Relaxed crystal structures

NbAsO3 (Immm), relaxed in r2SCAN+rVV10:
{"group": "Immm", "cell": {"a": 2.894, "b": 6.637, "c": 12.214}, "sites": [["Nb", "4i", 0, 0, 0.2405], ["As", "4g", 0, 0.3139, 0], ["O", "4j", 0.5, 0, 0.1368], ["O", "8l", 0, 0.3207, 0.1752]]}

NbAsO3 (P21/m), relaxed in r2SCAN+rVV10:
{"group": "P2_1/m", "cell": {"a": 4, "b": 3.782, "c": 10.493, "beta": 94.49}, "sites": [["Nb", "2e", 0.1, 0.25, 0.1276], ["As", "2e", 0.8323, 0.25, 0.4429], ["O", "2e", 0.0203, 0.75, 0.0785], ["O", "2e", 0.5457, 0.25, 0.128], ["O", "2e", 0.0781, 0.25, 0.3073]]}

NbAsO3 (C2/c), relaxed in r2SCAN+rVV10:
{"group": "C2/c", "cell": {"a": 20.688, "b": 4.88, "c": 5.583, "beta": 95.04}, "sites": [["Nb", "8f", 0.3157, 0.2557, 0.7057], ["As", "8f", 0.4703, 0.2797, 0.5461], ["O", "8f", 0.3967, 0.4186, 0.6501], ["O", "8f", 0.3386, 0.0435, 0.9665], ["O", "8f", 0.2255, 0.0626, 0.641]]}

NbAsO4 (P21/c), no spin, relaxed in r2SCAN+rVV10:
{"group": "P2_1/c", "cell": {"a": 13.003, "b": 4.898, "c": 5.389, "beta": 101.08}, "sites": [["Nb", "4e", 0.108, 0.0107, 0.2307], ["As", "4e", 0.3704, 0.0511, 0.24], ["O", "4e", 0.2391, 0.1704, 0.21], ["O", "4e", 0.1432, 0.8016, 0.5119], ["O", "4e", 0.9592, 0.8208, 0.1355], ["O", "4e", 0.4177, 0.1886, 0.5501]]}

NbAs3O3 (P-1), no spin, relaxed in r2SCAN+rVV10:
{"group": "P-1", "cell": {"a": 16.499, "b": 5.091, "c": 5.651, "alpha": 94.01, "beta": 92.21, "gamma": 92.05}, "sites": [["Nb", "2i", 0.0803, -0.0058, 0.2081], ["Nb", "2i", 0.0767, 0.4938, 0.6953], ["O", "2i", 0.1836, 0.1399, 0.1455], ["O", "2i", 0.1857, 0.4196, 0.627], ["O", "2i", 0.1033, 0.8215, 0.4654], ["O", "2i", 0.1025, 0.7082, 0.9617], ["O", "2i", 0.9646, 0.8122, 0.1572], ["O", "2i", 0.9672, 0.6767, 0.6482], ["As", "2i", 0.2799, 0.185, 0.0184], ["As", "2i", 0.2687, 0.6225, 0.5254], ["As", "2i", 0.3481, 0.2248, 0.4204], ["As", "2i", 0.3367, 0.7343, 0.933], ["As", "2i", 0.4693, 0.4626, 0.2953], ["As", "2i", 0.4629, 0.9604, 0.8006]]}

NbAsO3 (P-1), relaxed in r2SCAN+rVV10:
{"group": "P-1", "cell": {"a": 41.692, "b": 4.927, "c": 5.526, "alpha": 91.18, "beta": 91.15, "gamma": 90.64}, "sites": [["Nb", "2i", 0.1851, 0.0182, 1.0125], ["Nb", "2i", 0.1847, 0.5036, 0.5089], ["Nb", "2i", 0.1197, 0.008, 0.6288], ["Nb", "2i", 0.1202, 0.5238, 0.1321], ["Nb", "2i", 0.3323, 0.5315, 0.7308], ["Nb", "2i", 0.3316, 0.0196, 0.2284], ["Nb", "2i", 0.2671, 0.5233, 0.3471], ["Nb", "2i", 0.2676, 0.0375, 0.8505], ["As", "2i", 0.0393, 0.9469, 0.7178], ["As", "2i", 0.0393, 0.5523, 0.212], ["As", "2i", 0.4122, 0.6915, 0.5292], ["As", "2i", 0.4067, 0.1291, 0.0316], ["As", "2i", 0.4393, 0.7204, 0.9332], ["As", "2i", 0.4353, 0.2234, 0.4355], ["As", "2i", 0.4867, 0.9698, 0.7947], ["As", "2i", 0.4853, 0.4665, 0.3009], ["O", "2i", 0.2263, 0.167, 0.9324], ["O", "2i", 0.226, 0.3736, 0.4268], ["O", "2i", 0.0797, 0.8395, 0.6991], ["O", "2i", 0.0797, 0.6743, 0.2012], ["O", "2i", 0.1942, 0.8231, 0.2745], ["O", "2i", 0.1944, 0.7119, 0.7731], ["O", "2i", 0.1093, 0.2118, 0.372], ["O", "2i", 0.1092, 0.3068, 0.8731], ["O", "2i", 0.1396, 0.8303, 0.97], ["O", "2i", 0.1397, 0.6936, 0.4692], ["O", "2i", 0.1654, 0.1961, 0.6683], ["O", "2i", 0.1651, 0.333, 0.1687], ["O", "2i", 0.0249, 0.7914, 0.4375], ["O", "2i", 0.0254, 0.7031, 0.9358], ["O", "2i", 0.3412, 0.3445, 1.0018], ["O", "2i", 0.3417, 0.2211, 0.4992], ["O", "2i", 0.2583, 0.716, 0.083], ["O", "2i", 0.2581, 0.8312, 0.5839], ["O", "2i", 0.2865, 0.3484, 0.6941], ["O", "2i", 0.2867, 0.2045, 0.1941], ["O", "2i", 0.3132, 0.7042, 0.3859], ["O", "2i", 0.3129, 0.8533, 0.8869], ["O", "2i", 0.3735, 0.6664, 0.6599], ["O", "2i", 0.3744, 0.9218, 0.1509]]}

NbAs3O3 (P21), no spin, relaxed in r2SCAN+rVV10:
{"group": "P2_1", "cell": {"a": 17.903, "b": 4.766, "c": 5.634, "beta": 86.75}, "sites": [["Nb", "2a", 0.0758, 0.006, 0.918], ["Nb", "2a", 0.0761, 0.4846, 0.4173], ["O", "2a", 0.1787, 0.0835, 0.8398], ["O", "2a", 0.1771, 0.4041, 0.3156], ["O", "2a", 0.0938, 0.8172, 0.1882], ["O", "2a", 0.0957, 0.674, 0.6861], ["O", "2a", 0.9679, 0.827, 0.9138], ["O", "2a", 0.9674, 0.6631, 0.4135], ["As", "2a", 0.2494, 0.8089, 0.8213], ["As", "2a", 0.2499, 0.6695, 0.2715], ["As", "2a", 0.3503, 0.1565, 0.811], ["As", "2a", 0.3497, 0.3168, 0.2466], ["As", "2a", 0.4506, 0.8062, 0.7902], ["As", "2a", 0.4503, 0.6664, 0.227]]}

NbAsO3 (P21), relaxed in r2SCAN+rVV10:
{"group": "P2_1", "cell": {"a": 42.929, "b": 4.842, "c": 5.536, "beta": 88.98}, "sites": [["Nb", "2a", 0.1803, 0.005, 0.1986], ["Nb", "2a", 0.1803, 0.4875, 0.6987], ["Nb", "2a", 0.1165, 0.9868, 0.8429], ["Nb", "2a", 0.1165, 0.5055, 0.3428], ["Nb", "2a", 0.3239, 0.5078, 0.8752], ["Nb", "2a", 0.324, 0.9869, 0.375], ["Nb", "2a", 0.2604, 0.4864, 0.5192], ["Nb", "2a", 0.2605, 0.0063, 0.0187], ["As", "2a", 0.0384, 0.9447, 0.9493], ["As", "2a", 0.0384, 0.547, 0.4493], ["As", "2a", 0.396, 0.3149, 0.7897], ["As", "2a", 0.3964, 0.1696, 0.2481], ["As", "2a", 0.4379, 0.6578, 0.7889], ["As", "2a", 0.4377, 0.8208, 0.2334], ["As", "2a", 0.4794, 0.3106, 0.7807], ["As", "2a", 0.4794, 0.1671, 0.2257], ["O", "2a", 0.2203, 0.1492, 0.1082], ["O", "2a", 0.2203, 0.3432, 0.6075], ["O", "2a", 0.0775, 0.822, 0.9215], ["O", "2a", 0.0775, 0.6701, 0.4216], ["O", "2a", 0.1896, 0.8019, 0.4604], ["O", "2a", 0.1896, 0.6904, 0.9603], ["O", "2a", 0.106, 0.1994, 0.5873], ["O", "2a", 0.106, 0.2928, 0.0872], ["O", "2a", 0.1361, 0.8143, 0.1732], ["O", "2a", 0.1361, 0.6778, 0.6733], ["O", "2a", 0.1607, 0.1775, 0.8654], ["O", "2a", 0.1607, 0.3148, 0.3654], ["O", "2a", 0.0243, 0.7899, 0.6758], ["O", "2a", 0.0243, 0.7016, 0.1758], ["O", "2a", 0.3317, 0.3203, 0.1506], ["O", "2a", 0.3323, 0.1755, 0.6496], ["O", "2a", 0.2519, 0.6881, 0.2545], ["O", "2a", 0.2519, 0.8048, 0.7539], ["O", "2a", 0.2793, 0.321, 0.8564], ["O", "2a", 0.2795, 0.172, 0.3572], ["O", "2a", 0.3058, 0.6661, 0.5394], ["O", "2a", 0.3055, 0.8286, 0.0389], ["O", "2a", 0.3666, 0.5848, 0.8039], ["O", "2a", 0.366, 0.9095, 0.2827]]}

NbAsO3 (P21), relaxed in r2SCAN+rVV10:
{"group": "P2_1", "cell": {"a": 10.716, "b": 4.86, "c": 5.57, "beta": 85.15}, "sites": [["Nb", "2a", 0.1259, 0.006, 0.9125], ["Nb", "2a", 0.1262, 0.487, 0.4117], ["As", "2a", 0.4159, 0.8151, 0.7832], ["As", "2a", 0.4179, 0.6621, 0.2435], ["O", "2a", 0.2979, 0.0833, 0.8211], ["O", "2a", 0.2954, 0.4063, 0.3007], ["O", "2a", 0.1564, 0.816, 0.1814], ["O", "2a", 0.1589, 0.6773, 0.6796], ["O", "2a", 0.9456, 0.8269, 0.9168], ["O", "2a", 0.9449, 0.6655, 0.4166]]}

NbAs3O3 (P-1), no spin, relaxed in r2SCAN+rVV10:
{"group": "P-1", "cell": {"a": 17.091, "b": 4.99, "c": 5.582, "alpha": 89.49, "beta": 98.03, "gamma": 90.83}, "sites": [["Nb", "2i", 0.078, 0.0084, 0.2209], ["Nb", "2i", 0.0793, 0.5035, 0.7221], ["O", "2i", 0.1762, 0.1734, 0.1791], ["O", "2i", 0.1771, 0.3443, 0.6804], ["O", "2i", 0.107, 0.798, 0.4848], ["O", "2i", 0.107, 0.7121, 0.9848], ["O", "2i", 0.9701, 0.81, 0.1358], ["O", "2i", 0.9699, 0.6873, 0.636], ["As", "2i", 0.2653, 0.059, 0.0726], ["As", "2i", 0.2673, 0.4629, 0.5739], ["As", "2i", 0.3328, 0.4941, -0.0004], ["As", "2i", 0.3333, 0.0303, 0.495], ["As", "2i", 0.4622, 0.2842, 0.0018], ["As", "2i", 0.4658, 0.2192, 0.4683]]}

NbAsO3 (P-1), relaxed in r2SCAN+rVV10:
{"group": "P-1", "cell": {"a": 34.387, "b": 4.931, "c": 5.461, "alpha": 89.93, "beta": 91.95, "gamma": 86.03}, "sites": [["Nb", "2i", 0.0397, 0.9905, 0.1936], ["Nb", "2i", 0.0396, 0.472, 0.694], ["Nb", "2i", 0.2198, 0.4033, 0.925], ["Nb", "2i", 0.2191, 0.886, 0.4258], ["Nb", "2i", 0.14, 0.4243, 0.5407], ["Nb", "2i", 0.1402, 0.9412, 0.0396], ["As", "2i", 0.3191, 0.4181, 0.8459], ["As", "2i", 0.3167, 0.8118, 0.3456], ["As", "2i", 0.4087, 0.1843, 0.3913], ["As", "2i", 0.4126, 0.8924, 0.0295], ["As", "2i", 0.4607, 0.2211, 0.1052], ["As", "2i", 0.4601, 0.8251, 0.3691], ["O", "2i", 0.09, 0.104, 0.1175], ["O", "2i", 0.0899, 0.3092, 0.6179], ["O", "2i", 0.0507, 0.784, 0.4627], ["O", "2i", 0.0507, 0.6671, 0.9629], ["O", "2i", 0.9839, 0.8316, 0.1526], ["O", "2i", 0.9839, 0.6839, 0.6527], ["O", "2i", 0.269, 0.5333, 0.8575], ["O", "2i", 0.2682, 0.7086, 0.3577], ["O", "2i", 0.2322, 0.1902, 0.1902], ["O", "2i", 0.2321, 0.0868, 0.6902], ["O", "2i", 0.1288, 0.6304, 0.272], ["O", "2i", 0.1287, 0.7461, 0.7715], ["O", "2i", 0.1641, 0.2423, 0.8853], ["O", "2i", 0.164, 0.1001, 0.385], ["O", "2i", 0.1955, 0.5841, 0.5834], ["O", "2i", 0.1955, 0.7273, 0.0825], ["O", "2i", 0.3347, 0.5543, 0.1333], ["O", "2i", 0.3342, 0.6696, 0.6339]]}

NbAsO3 (P-1), relaxed in r2SCAN+rVV10:
{"group": "P-1", "cell": {"a": 42.183, "b": 4.91, "c": 5.513, "alpha": 89.92, "beta": 93.46, "gamma": 90.18}, "sites": [["Nb", "2i", 0.1833, 0.0132, 0.0625], ["Nb", "2i", 0.1833, 0.4974, 0.5628], ["Nb", "2i", 0.1188, 0.9944, 0.6644], ["Nb", "2i", 0.1188, 0.5113, 0.1642], ["Nb", "2i", 0.3292, 0.5163, 0.8241], ["Nb", "2i", 0.3294, 0.0018, 0.3242], ["Nb", "2i", 0.2649, 0.4992, 0.4248], ["Nb", "2i", 0.2649, 0.0139, 0.9248], ["As", "2i", 0.039, 0.9492, 0.7251], ["As", "2i", 0.039, 0.5535, 0.2255], ["As", "2i", 0.4044, 0.5559, 0.6248], ["As", "2i", 0.405, 0.9639, 0.1265], ["As", "2i", 0.4321, 0.9951, 0.5373], ["As", "2i", 0.4323, 0.524, 0.0327], ["As", "2i", 0.4845, 0.7841, 0.5029], ["As", "2i", 0.4853, 0.7185, 0.9805], ["O", "2i", 0.2241, 0.155, 0.9943], ["O", "2i", 0.2242, 0.3572, 0.4947], ["O", "2i", 0.079, 0.8339, 0.7218], ["O", "2i", 0.079, 0.6704, 0.2216], ["O", "2i", 0.1926, 0.8112, 0.3298], ["O", "2i", 0.1926, 0.6993, 0.8298], ["O", "2i", 0.1082, 0.2049, 0.4018], ["O", "2i", 0.1082, 0.301, 0.9017], ["O", "2i", 0.1384, 0.8229, 0.0089], ["O", "2i", 0.1384, 0.6847, 0.509], ["O", "2i", 0.1637, 0.1854, 0.7151], ["O", "2i", 0.1638, 0.3235, 0.2151], ["O", "2i", 0.0249, 0.7971, 0.4415], ["O", "2i", 0.0249, 0.705, 0.9416], ["O", "2i", 0.3402, 0.3069, 0.0883], ["O", "2i", 0.3402, 0.2114, 0.5883], ["O", "2i", 0.2555, 0.7001, 0.1571], ["O", "2i", 0.2555, 0.8135, 0.6571], ["O", "2i", 0.2845, 0.3271, 0.773], ["O", "2i", 0.2845, 0.1881, 0.2731], ["O", "2i", 0.3096, 0.689, 0.4778], ["O", "2i", 0.3097, 0.8276, 0.9781], ["O", "2i", 0.3689, 0.6778, 0.7592], ["O", "2i", 0.3691, 0.8425, 0.2594]]}

NbAsO3 (C2/c), relaxed in r2SCAN+rVV10:
{"group": "C2/c", "cell": {"a": 20.855, "b": 4.709, "c": 5.736, "beta": 105.08}, "sites": [["Nb", "8f", 0.1817, 0.2463, 0.2643], ["As", "8f", 0.0348, 0.1973, 0.6021], ["O", "8f", 0.1021, 0.0426, 0.2355], ["O", "8f", 0.1565, 0.4745, -0.0041], ["O", "8f", 0.2266, 0.0476, 0.6188]]}
